Relaxed point defects in Pt2Ge3 (Pnma)

Each is one defect in a periodic cell, named by the atoms that it adds and removes. Nearby atoms may have rearranged, and its site needn't be the most stable one. Unless it was free, the lattice is the bulk crystal's, which may come from another functional.

One Pt vacancy (Ge48Pt31), relaxed in r2SCAN:
79
Lattice="0 6.905 -6.2116 0 0 -12.4231 -16.4134 0 -24.8462" pbc="T T T"
Ge -14.635 2.487 -36.754
Ge -14.6 6.068 -36.731
Pt -16.274 4.238 -36.035
Ge -12.613 6.075 -35.177
Ge -15.402 0.863 -33.876
Ge -15.093 4.283 -33.806
Pt -13.632 2.424 -32.881
Pt -13.621 6.184 -32.895
Ge -12.146 4.31 -32.078
Ge -9.36 6.001 -30.679
Ge -14.6 2.563 -30.519
Ge -14.635 6.144 -30.543
Pt -16.327 0.863 -29.835
Pt -10.96 0.863 -29.763
Pt -11.071 4.335 -29.788
Pt -16.274 4.393 -29.824
Ge -12.613 2.556 -28.966
Ge -12.64 6.112 -28.958
Ge -15.093 4.348 -27.594
Ge -15.404 0.863 -27.524
Ge -9.959 0.863 -27.401
Ge -10.126 4.319 -27.427
Pt -13.621 2.447 -26.684
Pt -8.326 2.702 -26.746
Pt -8.33 5.932 -26.736
Pt -13.632 6.207 -26.669
Pt -5.399 6.172 -26.138
Ge -11.917 0.863 -25.851
Ge -12.146 4.321 -25.866
Ge -6.904 4.307 -25.23
Ge -9.36 2.63 -24.467
Ge -9.367 5.991 -24.457
Ge -4.38 6.07 -23.847
Pt -10.971 0.863 -23.557
Pt -11.071 4.296 -23.576
Pt -8.12 0.863 -22.98
Pt -8.059 4.308 -22.976
Ge -12.64 2.519 -22.746
Ge -6.372 2.551 -22.288
Ge -6.366 6.072 -22.294
Ge -9.965 0.863 -21.185
Ge -10.126 4.313 -21.215
Ge -3.903 4.317 -20.754
Pt -8.33 2.699 -20.524
Pt -8.326 5.929 -20.534
Pt -5.399 2.459 -19.926
Pt -5.394 6.19 -19.94
Ge -11.913 0.863 -19.619
Ge -1.91 4.331 -19.194
Ge -7.164 0.863 -19.072
Ge -6.904 4.325 -19.018
Ge -9.367 2.641 -18.246
Ge -4.38 2.561 -17.636
Ge -4.404 6.103 -17.649
Pt -8.11 0.863 -16.766
Pt -2.746 0.863 -16.82
Pt -8.059 4.323 -16.765
Pt -2.836 4.356 -16.833
Ge -6.366 2.559 -16.082
Ge -6.372 6.081 -16.076
Ge -1.156 2.657 -15.942
Ge -1.105 6.082 -15.937
Ge -3.627 0.863 -14.486
Ge -3.903 4.314 -14.542
Pt -5.394 2.442 -13.728
Pt -0.105 2.719 -13.666
Pt -0.126 5.914 -13.626
Ge -1.91 4.301 -12.982
Ge -7.168 0.863 -12.87
Ge -1.639 0.863 -12.913
Ge -4.404 2.529 -11.437
Pt -2.713 0.863 -10.617
Pt -2.836 4.275 -10.621
Ge -1.105 2.549 -9.725
Ge -1.156 5.975 -9.731
Ge -3.699 0.863 -8.334
Pt -0.105 5.912 -7.455
Pt -0.126 2.718 -7.415
Ge -1.747 0.863 -6.774

One Ge vacancy (Ge47Pt32), relaxed in r2SCAN:
79
Lattice="0 6.905 -6.2116 0 0 -12.4231 -16.4134 0 -24.8462" pbc="T T T"
Ge -14.609 2.525 -36.687
Ge -14.598 6.038 -36.721
Pt -16.279 4.287 -36.037
Ge -12.619 6.034 -35.144
Ge -15.254 4.219 -33.735
Pt -13.584 2.586 -32.81
Pt -13.627 6.062 -32.845
Ge -12.031 4.33 -32.042
Ge -9.358 6.062 -30.665
Ge -14.598 2.594 -30.509
Ge -14.609 6.107 -30.475
Pt -16.306 0.863 -29.86
Pt -16.279 4.344 -29.825
Pt -11.022 4.344 -29.756
Pt -11.01 0.863 -29.747
Ge -12.619 2.597 -28.933
Ge -12.638 6.076 -28.899
Ge -15.25 0.863 -27.601
Ge -15.254 4.412 -27.523
Ge -10.063 0.863 -27.409
Ge -10.022 4.325 -27.392
Pt -8.319 2.532 -26.735
Pt -8.324 6.097 -26.727
Pt -13.627 2.569 -26.634
Pt -13.584 6.046 -26.599
Ge -12.009 0.863 -25.825
Ge -12.031 4.301 -25.831
Ge -7.144 4.315 -25.248
Ge -9.358 2.569 -24.453
Ge -9.377 6.055 -24.447
Ge -4.368 5.985 -23.858
Pt -11.003 0.863 -23.542
Pt -11.022 4.287 -23.545
Pt -8.058 0.863 -22.968
Pt -8.125 4.313 -22.956
Ge -12.638 2.556 -22.687
Ge -6.373 2.615 -22.283
Ge -6.366 6.008 -22.3
Ge -10.065 0.863 -21.19
Ge -10.022 4.306 -21.18
Ge -3.697 4.296 -20.772
Pt -8.324 2.534 -20.516
Pt -8.319 6.099 -20.523
Pt -5.403 2.72 -19.927
Pt -5.398 5.902 -19.941
Ge -12.022 0.863 -19.61
Ge -6.927 0.863 -19.023
Ge -7.144 4.316 -19.036
Ge -9.377 2.577 -18.235
Ge -4.409 6.017 -17.65
Ge -4.368 2.647 -17.646
Pt -8.051 0.863 -16.755
Pt -2.823 0.863 -16.823
Pt -2.73 4.371 -16.842
Pt -8.125 4.318 -16.744
Ge -6.366 2.624 -16.088
Ge -6.373 6.016 -16.072
Ge -1.146 2.594 -15.949
Ge -1.059 6.14 -15.913
Ge -3.918 0.863 -14.557
Ge -3.697 4.336 -14.561
Pt -0.113 2.571 -13.689
Pt -5.398 2.729 -13.729
Pt -5.403 5.911 -13.715
Pt -0.116 6.125 -13.643
Ge -1.885 0.863 -13.032
Ge -1.749 4.343 -13
Ge -6.928 0.863 -12.825
Ge -4.409 2.615 -11.439
Pt -0.007 0.863 -11.31
Pt -2.858 0.863 -10.627
Pt -2.73 4.26 -10.63
Ge -1.059 2.491 -9.702
Ge -1.146 6.037 -9.737
Ge -3.899 0.863 -8.325
Pt -0.113 6.06 -7.478
Pt -0.116 2.506 -7.432
Ge -1.881 0.863 -6.788
Ge -1.749 4.288 -6.788
